Relaxed point defects in ScSmO3 (Ibca)

Each is one defect in a periodic cell, named by the atoms that it adds and removes. Nearby atoms may have rearranged, and its site needn't be the most stable one. Unless it was free, the lattice is the bulk crystal's, which may come from another functional.

Sm in place of one O atom (O47Sc16Sm17, charge -3, atomic moments summing to 1.1 μB), loosely relaxed in r2SCAN:
80
Lattice="-10.3075 0 0 0 -10.3645 0 0 0 10.5318" pbc="T T T"
Sm -2.631 -10.069 0.033
Sm -7.773 -5.509 0.005
Sm -7.632 -0.192 0.01
Sm -5.299 -7.93 0.165
Sm -10.295 -2.574 0.269
O -1.008 -8.913 1.318
O -9.519 -6.514 1.308
O -8.767 -3.888 1.262
O -3.994 -3.557 1.298
O -6.46 -1.824 1.264
O -1.585 -1.294 1.255
O -3.667 -6.447 1.622
O -1.248 -4.074 1.649
O -9.111 -1.075 1.659
O -6.499 -6.369 1.767
O -6.614 -9.202 1.926
O -3.808 -9.173 1.855
Sc -8.129 -7.788 2.354
Sc -5.359 -0.399 2.384
Sc -2.242 -7.818 2.541
Sc -10.025 -5.098 2.643
Sc -4.854 -4.892 2.647
Sc -7.827 -2.557 2.59
Sc -2.495 -2.622 2.597
Sc -0.318 -0.068 2.626
Sm -5.188 -7.817 3.122
O -6.417 -3.892 3.412
O -3.858 -1.29 3.401
O -9.055 -9.256 3.557
O -1.311 -6.279 3.609
O -1.445 -9.137 3.943
O -8.839 -6.419 3.885
O -3.485 -3.862 3.947
O -9.165 -3.648 3.914
O -1.106 -1.573 3.882
O -6.808 -1.277 3.892
O -4.963 -5.986 4.48
Sm -10.277 -7.759 4.949
Sm -5.178 -2.532 4.897
Sm -7.573 -4.997 5.123
Sm -2.697 -0.229 5.146
Sm -7.579 -10.005 5.194
Sm -2.739 -5.523 5.301
Sm -10.279 -2.62 5.61
Sm -5.112 -7.766 6.133
O -1.633 -3.957 6.491
O -8.614 -1.273 6.461
O -9.122 -8.823 6.566
O -1.111 -6.72 6.64
O -6.277 -3.644 6.563
O -3.971 -1.614 6.585
O -3.372 -9.152 6.714
O -6.894 -6.435 6.702
O -9.1 -4.143 6.916
O -1.191 -1.153 6.921
O -6.359 -9.222 7.23
O -3.845 -6.284 7.212
Sc -2.539 -2.586 7.814
Sc -9.891 -0.059 7.813
Sc -7.78 -7.806 7.946
Sc -0.35 -5.204 7.869
Sc -5.553 -5.098 7.949
Sc -7.703 -2.598 7.862
Sc -2.439 -7.82 7.972
Sc -4.715 -0.034 7.988
O -6.338 -1.219 8.625
O -1.164 -9.317 8.803
O -9.099 -6.343 8.804
O -3.95 -4.037 8.817
O -8.752 -9.277 9.069
O -9.122 -1.599 9.117
O -3.91 -8.711 9.17
O -6.183 -6.607 9.182
O -6.798 -3.902 9.237
O -1.141 -3.71 9.154
O -3.373 -1.289 9.151
O -1.564 -6.521 9.345
Sm -10.192 -7.898 10.134
Sm -5.123 -2.494 10.099
Sm -2.629 -4.949 10.524

Sm in place of one O atom (O47Sc16Sm17, charge +2, atomic moments summing to 0.6 μB), loosely relaxed in r2SCAN:
80
Lattice="-10.3075 0 0 0 -10.3645 0 0 0 10.5318" pbc="T T T"
Sm -0.01 -2.505 0.28
Sm -5.172 -7.68 0.369
O -8.407 -3.543 1.036
O -9.391 -6.281 1.237
O -6.745 -9.054 1.257
O -3.433 -6.465 1.31
O -1.609 -1.211 1.284
O -1.119 -8.779 1.372
O -3.911 -3.533 1.401
O -6.299 -1.466 1.393
O -9.161 -0.889 1.601
O -3.954 -9.225 1.737
O -1.206 -3.963 1.688
Sm -7.421 -5.073 2.407
Sc -7.935 -2.149 2.544
Sc -0.446 -10.325 2.632
Sc -2.533 -2.496 2.623
Sc -5.427 -0.032 2.627
Sc -2.581 -7.84 2.659
Sc -10.288 -5.156 2.677
Sc -4.313 -5.157 2.711
Sc -7.737 -8.168 2.756
O -9.109 -9.389 3.649
O -1.233 -6.333 3.621
O -3.933 -1.122 3.563
O -9.087 -3.734 3.816
O -6.263 -8.943 3.918
O -3.914 -6.829 3.937
O -8.528 -6.555 3.914
O -5.967 -4.629 3.944
O -1.065 -1.52 3.902
O -1.6 -9.093 4.008
O -3.29 -3.858 4.014
O -6.773 -1.413 4.027
Sm -10.27 -7.808 4.927
Sm -5.104 -2.692 4.913
Sm -2.572 -0.327 5.292
Sm -7.678 -10.158 5.369
Sm -2.592 -5.553 5.375
Sm -7.813 -4.925 5.527
Sm -5.162 -7.778 5.622
Sm -0.031 -2.614 5.627
O -8.722 -1.341 6.535
O -3.537 -9.102 6.561
O -9.166 -8.888 6.619
O -1.135 -6.772 6.622
O -6.787 -6.525 6.579
O -1.643 -3.915 6.581
O -6.316 -3.64 6.621
O -4.033 -1.582 6.624
O -6.339 -9.285 7.011
O -3.979 -6.337 7.026
O -1.208 -1.146 6.991
O -9.164 -4.036 7.1
Sc -7.732 -7.861 7.87
Sc -2.61 -7.81 7.917
Sc -5.503 -5.189 7.906
Sc -0.467 -5.189 7.884
Sc -2.607 -2.582 7.915
Sc -7.724 -2.548 7.895
Sc -9.981 -0.003 7.892
Sc -4.755 -0.029 7.914
O -9.185 -6.397 8.58
O -1.23 -9.245 8.815
O -3.964 -4.069 8.81
O -6.334 -1.151 8.787
O -6.757 -3.898 9.14
O -9.171 -1.482 9.136
O -4.075 -8.8 9.192
O -6.343 -6.736 9.151
O -1.665 -6.463 9.231
O -1.137 -3.62 9.176
O -8.712 -9.04 9.262
O -3.547 -1.302 9.282
Sm -7.943 -5.441 10.108
Sm -0.047 -7.754 10.169
Sm -5.201 -2.654 10.224
Sm -7.67 -0.252 10.414
Sm -2.617 -10.025 10.529
Sm -2.572 -4.833 10.492

Sm in place of one O atom (O47Sc16Sm17, charge +4, atomic moments summing to 0.5 μB), loosely relaxed in r2SCAN:
80
Lattice="-10.3075 0 0 0 -10.3645 0 0 0 10.5318" pbc="T T T"
Sm -2.62 -9.998 0.007
Sm -0.003 -2.437 0.348
Sm -5.153 -7.665 0.383
O -9.43 -6.161 1.128
O -8.338 -3.562 1.052
O -6.739 -9.047 1.27
O -3.42 -6.435 1.315
O -1.636 -1.187 1.283
O -1.113 -8.786 1.393
O -3.923 -3.598 1.366
O -6.24 -1.462 1.376
O -1.212 -3.892 1.733
O -9.11 -0.949 1.681
O -3.952 -9.178 1.758
Sm -7.395 -5.4 2.014
Sc -2.531 -2.495 2.624
Sc -7.848 -2.249 2.563
Sc -5.396 -0.03 2.629
Sc -0.448 -10.352 2.656
Sc -2.586 -7.829 2.666
Sc -10.287 -5.095 2.654
Sc -4.309 -5.144 2.727
Sc -7.699 -8.342 2.854
O -3.902 -1.109 3.536
O -1.199 -6.295 3.63
O -6.124 -4.421 3.586
O -9.108 -9.449 3.695
O -8.383 -6.641 3.827
O -9.084 -3.787 3.813
O -1.08 -1.547 3.926
O -1.584 -9.082 4.004
O -6.224 -9 3.989
O -3.939 -6.791 3.982
O -3.301 -3.871 4.018
O -6.757 -1.381 4.006
Sm -5.1 -2.666 4.791
Sm -10.277 -7.806 4.886
Sm -2.577 -0.287 5.26
Sm -7.686 -10.221 5.379
Sm -2.591 -5.548 5.379
Sm -7.716 -4.964 5.397
Sm -0.039 -2.692 5.639
Sm -5.207 -7.739 5.706
O -3.616 -9.102 6.545
O -6.218 -3.651 6.496
O -8.766 -1.382 6.51
O -9.236 -8.956 6.591
O -1.211 -6.892 6.568
O -4.076 -1.558 6.571
O -1.64 -3.946 6.701
O -6.766 -6.424 6.921
O -6.41 -9.254 7.017
O -1.249 -1.18 6.972
O -3.981 -6.299 7.05
O -9.051 -4.142 7.087
Sc -7.953 -7.972 7.793
Sc -0.517 -5.343 7.821
Sc -5.422 -4.979 7.833
Sc -2.743 -2.47 7.77
Sc -7.627 -2.444 7.809
Sc -4.791 -10.327 7.901
Sc -2.609 -7.841 7.897
Sc -10.027 -0.068 7.91
O -9.296 -6.588 8.457
O -1.239 -9.297 8.825
O -3.829 -4.001 8.814
O -6.325 -1.099 8.767
O -6.65 -3.79 9.036
O -9.133 -1.563 9.13
O -4.16 -8.774 9.195
O -1.739 -6.567 9.224
O -3.524 -1.252 9.24
O -8.736 -9.122 9.258
O -0.493 -4.135 9.469
Sm -8.428 -4.924 9.639
Sm -0.02 -7.765 10.196
Sm -5.123 -2.61 10.219
Sm -7.664 -0.288 10.448
O -6.667 -6.108 10.486
Sm -2.454 -4.862 10.499

Sm in place of one O atom (O47Sc16Sm17, charge -2, atomic moments summing to 1.9 μB), loosely relaxed in r2SCAN:
80
Lattice="-10.3075 0 0 0 -10.3645 0 0 0 10.5318" pbc="T T T"
Sm -2.638 -10.085 0.037
Sm -7.753 -5.46 0.01
Sm -5.217 -7.924 0.197
Sm -0.003 -2.576 0.274
O -0.998 -8.912 1.325
O -9.361 -6.645 1.314
O -8.787 -3.903 1.266
O -3.993 -3.565 1.297
O -6.446 -1.838 1.27
O -1.584 -1.303 1.261
O -6.729 -9.124 1.625
O -3.648 -6.474 1.563
O -1.232 -4.097 1.648
O -9.105 -1.076 1.641
O -6.494 -6.341 1.739
O -3.814 -9.188 1.852
Sc -5.385 -0.356 2.385
Sc -8.098 -7.765 2.509
Sc -2.255 -7.838 2.551
Sc -10.008 -5.12 2.637
Sc -4.867 -4.913 2.649
Sc -7.826 -2.554 2.596
Sc -2.518 -2.624 2.594
Sc -0.315 -0.086 2.629
Sm -5.204 -7.812 3.117
O -6.423 -3.88 3.41
O -3.894 -1.277 3.385
O -9.042 -9.267 3.591
O -1.289 -6.297 3.596
O -8.833 -6.438 3.93
O -3.48 -3.854 3.948
O -9.182 -3.685 3.902
O -1.115 -1.574 3.881
O -6.828 -1.26 3.89
O -1.44 -9.146 3.95
O -4.983 -5.959 4.486
Sm -5.177 -2.532 4.889
Sm -10.3 -7.777 4.984
Sm -7.552 -4.987 5.121
Sm -2.7 -0.24 5.138
Sm -7.593 -10.031 5.252
Sm -2.746 -5.518 5.293
Sm -10.28 -2.615 5.6
Sm -5.117 -7.776 6.071
O -1.627 -3.95 6.478
O -8.616 -1.284 6.479
O -9.148 -8.839 6.647
O -1.119 -6.708 6.635
O -6.266 -3.66 6.576
O -3.962 -1.613 6.575
O -3.382 -9.154 6.697
O -6.884 -6.423 6.699
O -9.092 -4.126 6.918
O -1.161 -1.133 6.936
O -6.374 -9.217 7.222
O -3.868 -6.301 7.207
Sc -7.699 -2.628 7.839
Sc -2.54 -2.586 7.805
Sc -7.777 -7.763 7.934
Sc -2.466 -7.811 7.945
Sc -0.354 -5.174 7.855
Sc -9.911 -0.05 7.851
Sc -5.563 -5.132 7.951
Sc -4.716 -0.024 7.988
O -6.335 -1.249 8.599
O -1.13 -9.318 8.803
O -9.119 -6.296 8.831
O -3.958 -4.053 8.807
O -1.141 -3.695 9.145
O -9.119 -1.551 9.128
O -3.361 -1.288 9.137
O -3.868 -8.705 9.17
O -6.295 -6.702 9.205
O -6.78 -3.909 9.236
O -8.624 -9.087 9.302
O -1.605 -6.5 9.318
Sm -10.296 -7.827 10.11
Sm -5.088 -2.497 10.097
Sm -2.642 -4.934 10.523
Sm -7.58 -0.331 10.467

Sm in place of one O atom (O47Sc16Sm17, charge -4, atomic moments summing to 0.5 μB), loosely relaxed in r2SCAN:
80
Lattice="-10.3075 0 0 0 -10.3645 0 0 0 10.5318" pbc="T T T"
Sm -7.775 -5.502 0.002
Sm -2.643 -10.059 0.054
Sm -5.293 -7.922 0.2
Sm -10.298 -2.571 0.263
O -1.587 -1.3 1.25
O -1.029 -8.917 1.332
O -9.507 -6.499 1.3
O -8.766 -3.876 1.252
O -3.992 -3.553 1.284
O -6.456 -1.817 1.254
O -3.667 -6.433 1.626
O -1.244 -4.074 1.645
O -9.109 -1.072 1.647
O -6.47 -6.331 1.74
O -6.62 -9.207 1.905
O -3.848 -9.157 1.856
Sc -8.106 -7.81 2.349
Sc -5.358 -0.379 2.381
Sc -2.299 -7.819 2.611
Sc -10.017 -5.102 2.644
Sc -4.872 -4.897 2.609
Sc -2.493 -2.626 2.597
Sc -7.826 -2.544 2.583
Sc -0.313 -0.061 2.619
Sm -5.236 -7.791 3.217
O -6.412 -3.862 3.37
O -3.861 -1.295 3.389
O -9.031 -9.258 3.556
O -1.294 -6.269 3.609
O -8.833 -6.413 3.877
O -3.49 -3.879 3.926
O -9.14 -3.651 3.913
O -1.11 -1.584 3.873
O -6.812 -1.273 3.892
O -1.382 -9.163 3.952
O -5.094 -5.912 4.514
Sm -10.266 -7.75 4.947
Sm -5.17 -2.536 4.885
Sm -7.503 -5.034 5.079
Sm -2.725 -0.179 5.122
Sm -7.575 -10.005 5.202
Sm -2.77 -5.545 5.276
Sm -10.283 -2.633 5.6
Sm -5.08 -7.796 6.114
O -1.632 -3.97 6.486
O -8.621 -1.28 6.456
O -9.118 -8.824 6.566
O -1.112 -6.73 6.644
O -6.284 -3.64 6.554
O -3.963 -1.629 6.571
O -6.881 -6.433 6.716
O -3.38 -9.2 6.78
O -9.108 -4.143 6.931
O -1.184 -1.156 6.92
O -6.347 -9.218 7.248
O -3.851 -6.303 7.217
Sc -7.71 -2.614 7.849
Sc -2.54 -2.579 7.793
Sc -9.893 -0.06 7.807
Sc -0.35 -5.206 7.858
Sc -5.557 -5.111 7.943
Sc -7.769 -7.803 7.954
Sc -2.43 -7.827 7.981
Sc -4.716 -0.023 8.021
O -6.344 -1.235 8.611
O -1.164 -9.323 8.816
O -9.098 -6.356 8.807
O -3.949 -4.042 8.81
O -8.76 -9.279 9.066
O -9.124 -1.603 9.111
O -3.897 -8.682 9.207
O -6.166 -6.6 9.199
O -6.799 -3.906 9.227
O -1.138 -3.715 9.151
O -3.362 -1.288 9.153
O -1.563 -6.528 9.354
Sm -5.121 -2.496 10.089
Sm -10.194 -7.909 10.16
Sm -2.624 -4.95 10.521
Sm -7.625 -0.193 10.524

Sc in place of one O atom (O47Sc17Sm16, charge +1), loosely relaxed in r2SCAN:
80
Lattice="-10.3075 0 0 0 -10.3645 0 0 0 10.5318" pbc="T T T"
Sm -2.493 -4.829 0.011
Sm -5.156 -7.685 0.343
Sm -10.283 -2.627 0.314
O -6.702 -9.074 1.247
O -1.085 -8.771 1.349
O -3.49 -6.438 1.295
O -8.432 -3.882 1.325
O -1.6 -1.225 1.258
O -3.955 -3.55 1.385
O -6.307 -1.514 1.387
O -8.765 -6.691 1.451
O -3.926 -9.226 1.702
O -9.117 -1.055 1.675
O -1.276 -3.873 1.839
Sc -10.262 -5.15 2.469
Sc -0.44 -10.361 2.61
Sc -2.571 -7.808 2.619
Sc -7.572 -5.307 2.566
Sc -2.59 -2.477 2.624
Sc -7.847 -2.314 2.597
Sc -5.44 -0.018 2.608
Sc -7.792 -8.175 2.687
Sc -4.488 -5.132 2.669
O -1.168 -6.334 3.519
O -9.117 -9.386 3.6
O -3.96 -1.09 3.576
O -6.206 -4.4 3.734
O -9.071 -3.82 3.849
O -6.25 -8.961 3.897
O -3.941 -6.765 3.901
O -1.093 -1.51 3.905
O -1.597 -9.072 3.981
O -8.346 -6.622 4.041
O -3.421 -3.848 4.011
O -6.791 -1.389 4.033
Sm -10.26 -7.785 4.91
Sm -5.135 -2.656 4.925
Sm -7.688 -10.131 5.346
Sm -2.555 -5.516 5.297
Sm -2.576 -0.296 5.286
Sm -5.174 -7.76 5.586
Sm -7.811 -4.905 5.567
Sm -0.029 -2.605 5.619
O -3.553 -9.068 6.53
O -8.702 -1.332 6.543
O -9.188 -8.897 6.607
O -1.122 -6.744 6.576
O -6.746 -6.505 6.605
O -1.649 -3.888 6.557
O -6.285 -3.656 6.65
O -4.066 -1.521 6.609
O -6.344 -9.272 6.977
O -3.965 -6.293 6.957
O -1.198 -1.11 6.969
O -9.168 -3.999 7.139
Sc -9.973 -10.355 7.907
Sc -4.77 -10.352 7.899
Sc -7.742 -7.849 7.878
Sc -2.591 -7.768 7.865
Sc -5.481 -5.2 7.919
Sc -0.468 -5.143 7.95
Sc -2.627 -2.573 7.909
Sc -7.727 -2.522 7.922
O -9.183 -6.44 8.483
O -1.199 -9.192 8.8
O -3.966 -4.072 8.814
O -6.353 -1.11 8.805
O -4.052 -8.771 9.173
O -6.361 -6.734 9.176
O -1.741 -6.446 9.167
O -6.784 -3.865 9.205
O -1.245 -3.461 9.156
O -9.167 -1.521 9.176
O -8.708 -9.049 9.277
O -3.57 -1.258 9.255
Sm -7.99 -5.426 10.119
Sm -0.044 -7.67 10.161
Sm -5.167 -2.632 10.2
Sm -2.569 -10.017 10.49
Sm -7.703 -0.271 10.462

Sc in place of one O atom (O47Sc17Sm16, charge +3), relaxed in r2SCAN:
80
Lattice="-10.3075 0 0 0 -10.3645 0 0 0 10.5318" pbc="T T T"
Sm -5.138 -7.716 0.329
Sm -10.265 -2.562 0.319
O -6.721 -9.051 1.227
O -1.565 -1.261 1.249
O -3.489 -6.448 1.298
O -8.369 -3.781 1.251
O -3.963 -3.576 1.349
O -6.234 -1.466 1.343
O -1.098 -8.794 1.37
O -9.177 -6.432 1.371
O -1.238 -4.015 1.627
O -9.06 -1.022 1.645
O -3.923 -9.23 1.713
Sc -7.709 -2.247 2.498
Sc -2.599 -7.839 2.644
Sc -7.661 -5.235 2.558
Sc -4.492 -5.151 2.647
Sc -0.055 -5.198 2.616
Sc -2.574 -2.526 2.592
Sc -5.394 -0.012 2.611
Sc -0.411 -0.005 2.617
Sc -7.733 -8.187 2.718
O -3.909 -1.137 3.526
O -9.095 -9.387 3.604
O -1.252 -6.373 3.6
O -6.275 -4.309 3.588
O -9.21 -3.984 3.841
O -6.244 -8.956 3.888
O -3.994 -6.765 3.903
O -1.078 -1.569 3.866
O -1.582 -9.107 3.981
O -8.361 -6.621 3.956
O -3.411 -3.901 3.962
O -6.74 -1.37 4.006
Sm -10.262 -7.821 4.911
Sm -5.107 -2.663 4.897
Sm -7.673 -10.148 5.348
Sm -2.6 -5.544 5.339
Sm -2.545 -0.338 5.268
Sm -7.8 -4.924 5.54
Sm -5.152 -7.799 5.614
Sm -0.007 -2.64 5.588
O -3.512 -9.106 6.538
O -1.625 -3.918 6.545
O -8.692 -1.358 6.51
O -9.164 -8.891 6.607
O -1.12 -6.768 6.592
O -6.756 -6.523 6.583
O -6.266 -3.683 6.588
O -4.012 -1.575 6.595
O -6.333 -9.281 6.996
O -3.954 -6.348 7.008
O -1.174 -1.156 6.96
O -9.14 -4.042 7.101
Sc -7.724 -7.862 7.86
Sc -2.57 -7.816 7.889
Sc -5.473 -5.202 7.88
Sc -0.444 -5.2 7.874
Sc -2.559 -2.576 7.878
Sc -7.715 -2.542 7.887
Sc -9.96 -0.023 7.88
Sc -4.73 -0.018 7.88
O -9.17 -6.401 8.611
O -1.184 -9.252 8.809
O -3.944 -4.058 8.759
O -6.324 -1.131 8.756
O -9.145 -1.525 9.148
O -8.69 -9.059 9.246
O -4.033 -8.807 9.174
O -6.313 -6.718 9.163
O -1.634 -6.483 9.23
O -6.746 -3.874 9.156
O -1.103 -3.638 9.174
O -3.505 -1.288 9.233
Sm -7.882 -5.438 10.131
Sm -5.144 -2.61 10.144
Sm -0.01 -7.773 10.163
Sm -2.599 -4.853 10.441
Sm -7.655 -0.262 10.405
Sm -2.569 -10.039 10.508

Sc in place of one O atom (O47Sc17Sm16, charge +5), loosely relaxed in r2SCAN:
80
Lattice="-10.3075 0 0 0 -10.3645 0 0 0 10.5318" pbc="T T T"
Sm -0.077 -2.633 0.319
O -8.697 -3.902 1.245
O -1.002 -8.873 1.268
O -3.983 -3.555 1.316
O -6.394 -1.525 1.308
O -1.642 -1.261 1.251
O -4.543 -9.392 1.378
O -9.383 -6.691 1.398
O -6.48 -6.972 1.507
O -3.481 -6.598 1.526
O -1.244 -4.098 1.689
O -9.142 -1.125 1.697
Sc -4.95 -7.743 2.506
Sc -1.874 -7.515 2.463
Sc -8.114 -7.746 2.646
Sc -9.946 -5.046 2.609
Sc -7.794 -2.597 2.601
Sc -2.505 -2.564 2.585
Sc -0.354 -0.067 2.589
Sc -4.647 -4.855 2.706
Sc -5.521 -0.336 2.691
O -6.34 -4.05 3.415
O -3.926 -1.15 3.501
O -9.124 -9.258 3.592
O -6.159 -8.882 3.724
O -1.093 -6.162 3.692
O -1.113 -1.515 3.85
O -1.669 -8.924 3.888
O -9.148 -3.624 3.865
O -8.683 -6.51 4.016
O -4.411 -6.502 4.018
O -3.474 -3.849 3.983
O -6.791 -1.33 4.016
Sm -5.152 -2.599 4.953
Sm -0.01 -7.782 5.061
Sm -7.704 -4.851 5.218
Sm -2.575 -0.27 5.178
Sm -7.712 -10.077 5.313
Sm -2.628 -5.51 5.333
Sm -0.043 -2.661 5.556
Sm -5.177 -7.77 5.789
O -3.471 -9.07 6.497
O -6.847 -6.45 6.545
O -8.727 -1.32 6.47
O -1.657 -3.938 6.551
O -6.316 -3.607 6.608
O -3.991 -1.547 6.561
O -1.147 -6.714 6.67
O -9.193 -8.863 6.794
O -1.251 -1.16 6.872
O -9.11 -4.077 6.957
O -6.378 -9.214 7.061
O -3.958 -6.323 7.051
Sc -7.786 -7.681 7.821
Sc -7.784 -2.667 7.82
Sc -10.094 -0.182 7.754
Sc -4.69 -0.085 7.815
Sc -2.561 -7.759 7.876
Sc -0.394 -5.16 7.904
Sc -5.515 -5.08 7.887
Sc -2.59 -2.632 7.885
O -1.092 -9.362 8.844
O -9.098 -6.268 8.785
O -3.974 -4.029 8.785
O -6.308 -1.01 8.829
O -3.949 -8.853 9.037
O -6.208 -6.531 9.098
O -9.243 -1.525 9.107
O -1.2 -3.697 9.181
O -3.479 -1.262 9.19
O -1.613 -6.547 9.296
O -6.841 -3.835 9.259
O -7.992 -8.701 9.775
Sm -10.225 -7.838 10.038
Sm -5.147 -2.542 10.118
Sm -5.719 -8.307 10.161
Sm -7.851 -0.48 10.42
Sm -2.608 -10.016 10.508
Sm -7.749 -5.516 10.496
Sm -2.668 -4.972 10.486

Sc in place of one O atom (O47Sc17Sm16, charge -1), loosely relaxed in r2SCAN:
80
Lattice="-10.3075 0 0 0 -10.3645 0 0 0 10.5318" pbc="T T T"
Sm -2.668 -10.057 0.076
Sm -5.206 -7.913 0.128
Sm -7.719 -5.46 0.056
Sm -0.009 -2.55 0.307
O -9.298 -6.634 1.33
O -3.617 -6.521 1.273
O -8.782 -3.897 1.273
O -4.028 -3.635 1.32
O -6.459 -1.847 1.303
O -1.637 -1.286 1.282
O -1.105 -8.819 1.37
O -6.727 -9.096 1.673
O -1.252 -4.078 1.657
O -9.134 -1.068 1.696
O -6.365 -6.412 1.813
O -3.945 -9.133 1.974
Sc -5.394 -0.365 2.436
Sc -8.112 -7.753 2.648
Sc -2.418 -7.745 2.586
Sc -10.029 -5.129 2.632
Sc -4.78 -5.036 2.601
Sc -7.821 -2.594 2.62
Sc -2.533 -2.649 2.612
Sc -0.383 -0.045 2.639
Sc -5.366 -7.932 2.95
O -3.91 -1.322 3.399
O -6.374 -4.064 3.493
O -9.122 -9.279 3.616
O -1.297 -6.291 3.568
O -9.219 -3.663 3.899
O -1.143 -1.558 3.886
O -6.847 -1.323 3.933
O -1.608 -9.085 3.966
O -4.121 -6.737 3.963
O -8.958 -6.412 3.972
O -3.563 -3.95 3.963
Sm -5.202 -2.585 4.899
Sm -0.05 -7.822 4.994
Sm -7.577 -10.007 5.24
Sm -7.707 -4.983 5.187
Sm -2.708 -0.287 5.164
Sm -2.609 -5.487 5.317
Sm -10.258 -2.549 5.612
Sm -5.15 -7.764 5.951
O -1.591 -3.875 6.494
O -8.611 -1.248 6.519
O -3.393 -9.091 6.617
O -1.087 -6.677 6.646
O -6.287 -3.665 6.583
O -4 -1.595 6.596
O -9.136 -8.812 6.671
O -6.824 -6.39 6.699
O -9.092 -4.08 6.939
O -1.162 -1.069 6.93
O -3.919 -6.237 7.061
O -6.342 -9.192 7.189
Sc -2.535 -2.555 7.827
Sc -2.45 -7.813 7.917
Sc -7.773 -7.739 7.937
Sc -5.565 -5.11 7.932
Sc -0.327 -5.139 7.886
Sc -7.695 -2.598 7.867
Sc -9.895 -0.023 7.875
Sc -4.721 -0.014 7.969
O -6.331 -1.218 8.644
O -1.135 -9.278 8.824
O -3.945 -4.018 8.785
O -9.096 -6.253 8.861
O -3.862 -8.69 9.129
O -1.117 -3.644 9.143
O -6.293 -6.687 9.22
O -9.115 -1.521 9.163
O -3.358 -1.255 9.157
O -1.585 -6.468 9.262
O -6.782 -3.896 9.256
O -8.587 -9.028 9.353
Sm -5.085 -2.488 10.113
Sm -10.303 -7.788 10.152
Sm -2.621 -4.902 10.469
Sm -7.604 -0.31 10.519

Sc in place of one O atom (O47Sc17Sm16, charge -3), loosely relaxed in r2SCAN:
80
Lattice="-10.3075 0 0 0 -10.3645 0 0 0 10.5318" pbc="T T T"
Sm -2.696 -10.079 0.105
Sm -7.606 -5.456 0.118
Sm -5.114 -7.749 0.17
Sm -10.301 -2.571 0.295
O -9.27 -6.645 1.336
O -8.764 -3.907 1.276
O -3.871 -3.431 1.322
O -6.475 -1.854 1.286
O -1.574 -1.269 1.28
O -1.11 -8.807 1.381
O -3.474 -6.463 1.366
O -6.704 -9.123 1.68
O -1.218 -4.093 1.652
O -9.113 -1.067 1.684
O -3.929 -9.107 1.968
O -6.379 -6.506 1.952
Sc -4.815 -5.007 2.423
Sc -5.374 -0.389 2.399
Sc -8.085 -7.76 2.648
Sc -2.409 -7.724 2.619
Sc -10.019 -5.131 2.622
Sc -2.501 -2.659 2.61
Sc -7.81 -2.602 2.615
Sc -0.361 -0.041 2.631
Sc -5.366 -7.987 3.024
O -3.884 -1.308 3.41
O -6.376 -4.062 3.469
O -9.114 -9.281 3.611
O -1.278 -6.274 3.61
O -3.546 -3.954 3.939
O -9.217 -3.659 3.896
O -1.107 -1.511 3.896
O -6.827 -1.337 3.925
O -1.583 -9.072 3.991
O -4.105 -6.805 4.012
O -8.939 -6.408 3.969
Sm -5.175 -2.609 4.88
Sm -0.033 -7.807 5
Sm -7.572 -10.022 5.228
Sm -7.687 -4.98 5.189
Sm -2.715 -0.263 5.162
Sm -2.645 -5.488 5.317
Sm -10.275 -2.545 5.603
Sm -5.167 -7.786 5.996
O -1.608 -3.864 6.472
O -8.629 -1.254 6.498
O -1.103 -6.675 6.646
O -6.283 -3.664 6.56
O -4.019 -1.563 6.581
O -3.401 -9.101 6.654
O -9.165 -8.843 6.653
O -6.84 -6.391 6.713
O -9.109 -4.091 6.902
O -1.164 -1.039 6.909
O -3.927 -6.267 7.108
O -6.368 -9.234 7.186
Sc -7.7 -2.606 7.829
Sc -2.572 -2.541 7.818
Sc -2.458 -7.815 7.932
Sc -0.336 -5.136 7.888
Sc -9.914 -0.019 7.878
Sc -7.823 -7.739 7.951
Sc -5.573 -5.155 8.017
Sc -4.739 -0.026 8.016
O -3.935 -3.923 8.606
O -6.341 -1.239 8.65
O -1.151 -9.267 8.836
O -9.137 -6.257 8.832
O -1.13 -3.626 9.126
O -3.856 -8.669 9.166
O -6.442 -6.873 9.21
O -6.911 -3.92 9.169
O -9.117 -1.52 9.153
O -3.376 -1.257 9.172
O -8.666 -9.056 9.342
O -1.611 -6.446 9.266
Sm -5.144 -2.606 10.108
Sm -0.013 -7.753 10.164
Sm -2.712 -4.865 10.412
Sm -7.575 -0.286 10.493
